Relaxed surfaces of Ag2HgSnSeS3 (Cm)

Miller indices refer to the conventional cell with roughly a = 8.4 Å, b = 8.3 Å, c = 7.3 Å, beta = 124.5°. A slab's termination, or an adsorbate's site, needn't be the most stable one. Unless it was free, the lattice is the bulk crystal's, which may come from another functional.

A (010) slab (6 Ag, 3 Hg, 9 S, 3 Se and 3 Sn atoms), relaxed in r2SCAN+rVV10:
24
Lattice="7.2178 0 0 -2.6462 6.7531 0 0 0 26.264" pbc="T T F"
S 4.784 4.214 6.927
Ag 2.664 4.076 7.88
Se 6.111 0.839 8.643
Sn 5.794 3.422 8.878
S 0.747 4.461 9.171
Hg 3.9 0.351 9.68
Ag 2.213 3.293 10.829
S 4.626 4.018 10.97
Ag 4.16 6.528 10.974
S 2.083 0.749 11.249
S 5.725 0.662 13.132
Hg 5.797 3.305 13.132
Se 1.084 4.165 13.132
Sn 0.758 6.677 13.132
S 2.083 0.749 15.015
S 4.626 4.018 15.294
Ag 4.16 6.528 15.29
Ag 2.213 3.293 15.435
Hg 3.9 0.351 16.584
S 0.747 4.461 17.093
Sn 5.794 3.422 17.386
Se 6.111 0.839 17.621
Ag 2.664 4.076 18.384
S 4.784 4.214 19.337

A (110) slab (12 Ag, 6 Hg, 18 S, 6 Se and 6 Sn atoms), relaxed in r2SCAN+rVV10 with the first 22 atoms held:
48
Lattice="7.2016 0 0 2.6845 10.5191 0 0 0 29.9087" pbc="T T F"
S 2.265 1.074 11.603
S 7.208 6.333 11.603
Hg 4.638 0.529 12.37
Hg 2.379 5.788 12.37
Se 5.926 2.708 13.028
Se 3.668 7.967 13.028
Ag 1.19 1.991 13.671
Ag 6.133 7.251 13.671
S 2.352 4.129 14.309
S 7.295 9.388 14.309
Sn 4.621 3.678 14.95
Sn 2.363 8.938 14.95
S 0.827 0.419 15.583
S 5.77 5.678 15.583
Ag 3.257 0.049 16.055
Ag 8.2 5.309 16.055
S 4.488 2.121 16.773
S 2.229 7.381 16.773
Hg 6.861 1.576 17.539
Hg 4.602 6.836 17.539
Se 8.149 3.755 18.197
Se 5.891 9.015 18.197
Se 8.441 7.294 7.448
Se 3.674 1.89 7.71
Hg 5.53 10.162 8.206
S 7.458 3.246 8.808
Ag 2.944 6.176 8.84
Ag 5.932 1.388 9.121
S 4.992 8.043 9.088
Sn 7.424 7.755 9.643
Sn 2.35 2.722 9.793
S 8.478 9.836 10.437
S 3.718 4.608 10.476
Ag 6.23 4.108 10.764
Ag 3.763 9.483 10.802
Ag 3.393 2.86 18.943
Ag 8.325 8.11 18.954
S 4.588 5.109 19.445
S 9.397 10.381 19.466
Sn 4.541 10.214 20.065
Sn 6.825 4.415 20.256
Ag 5.368 1.466 20.852
S 8.2 6.449 20.889
Ag 3.523 6.768 20.865
S 2.932 1.561 21.008
Hg 6.368 7.695 21.638
S 4.331 8.752 22.102
S 6.62 3.151 22.163

A (11-1) slab (12 Ag, 6 Hg, 18 S, 6 Se and 6 Sn atoms), relaxed in r2SCAN+rVV10 with the first 22 atoms held:
48
Lattice="7.2016 0 0 -2.7554 10.5492 0 0 0 29.8643" pbc="T T F"
S 3.547 1.604 11.609
S -1.431 6.878 11.609
Hg 2.379 3.75 12.355
Hg 4.602 9.025 12.355
S 0.006 3.107 13.041
S 2.229 8.382 13.041
Ag 3.91 0.042 13.53
Ag -1.069 5.316 13.53
Se 3.668 4.828 14.359
Se -1.311 10.103 14.359
Sn 0.14 1.63 14.929
Sn 2.363 6.905 14.929
S 5.072 1.091 15.498
S 0.093 6.366 15.498
Ag 3.718 3.037 16.307
Ag -1.26 8.312 16.307
S 1.288 2.648 16.763
S 3.512 7.923 16.763
Hg 0.12 4.795 17.51
Hg 2.344 10.07 17.51
S 4.949 4.152 18.196
S -0.029 9.427 18.196
S 2.133 2.125 7.702
S 4.4 7.047 7.73
Hg -0.719 8.063 8.181
Se 5.651 3.68 8.792
Ag 3.805 9.086 8.911
Ag 0.977 3.858 9.037
Se 1.159 9.391 9.012
Sn 2.362 0.895 9.629
Sn 4.561 5.65 9.828
S 0.134 0.198 10.45
S 2.219 5.472 10.438
Ag 5.946 2.334 10.98
Ag 0.899 7.616 10.985
Ag 2.005 1.285 18.726
Ag 3.948 6.41 18.761
Se 6.591 0.622 19.411
Se 1.396 5.919 19.514
Sn 5.045 2.55 20.049
Sn 0.186 8.111 20.228
S 4.954 7.745 20.715
Ag 1.321 3.677 20.829
S 2.952 1.893 20.939
Ag 2.876 9.586 21.088
Hg 5.51 5.617 21.528
S 6.255 3.454 22.01
S 1.094 8.633 22.312

A (110) slab (16 Ag, 8 Hg, 24 S, 8 Se and 8 Sn atoms), relaxed in r2SCAN+rVV10 with the first 22 atoms held:
64
Lattice="7.2016 0 0 2.6845 10.5191 0 0 0 35.0782" pbc="T T F"
S 2.352 4.129 14.309
S 7.295 9.388 14.309
Sn 4.621 3.678 14.95
Sn 2.363 8.938 14.95
S 0.827 0.419 15.583
S 5.77 5.678 15.583
Ag 3.257 0.049 16.055
Ag 8.2 5.309 16.055
S 4.488 2.121 16.773
S 2.229 7.381 16.773
Hg 6.861 1.576 17.539
Hg 4.602 6.836 17.539
Se 8.149 3.755 18.197
Se 5.891 9.015 18.197
Ag 3.413 3.039 18.841
Ag 8.356 8.298 18.841
S 4.575 5.176 19.478
S 9.518 10.436 19.478
Sn 6.845 4.726 20.119
Sn 4.586 9.985 20.119
S 3.05 1.466 20.753
S 7.993 6.726 20.753
Se 8.442 7.316 7.432
Se 3.705 1.863 7.663
Hg 5.552 10.14 8.173
S 7.426 3.179 8.682
Ag 2.944 6.18 8.817
S 4.983 8.018 9.043
Ag 5.96 1.289 9.124
Sn 7.403 7.714 9.63
Sn 2.325 2.731 9.691
S 3.675 4.594 10.458
S 8.39 9.791 10.496
Ag 6.155 3.992 10.626
Ag 3.665 9.414 10.709
S 2.181 1.042 11.453
S 7.226 6.181 11.516
Hg 4.548 0.605 12.393
Hg 2.413 5.873 12.4
Se 5.956 2.731 12.994
Se 3.762 8.021 13.024
Ag 1.263 1.942 13.624
Ag 6.273 7.174 13.607
Ag 5.475 1.024 21.293
Ag 3.217 6.34 21.253
S 6.623 3.188 21.988
S 4.44 8.428 21.98
Hg 1.801 2.63 22.692
Hg 6.873 8.003 22.708
Se 3.257 4.726 23.361
Se 8.21 10.117 23.558
Ag 3.498 9.16 24.221
Ag 5.683 3.96 24.252
S 6.904 6.197 24.584
S 1.782 0.947 24.681
Sn 4.106 0.806 25.356
Sn 1.922 5.456 25.399
Ag 5.812 7.824 26.027
Ag 7.626 2.527 26.072
S 3.283 7.475 26.104
S 5.199 2.657 26.31
Hg 8.635 8.72 26.83
S 1.695 4.234 27.335
S 6.603 9.785 27.331
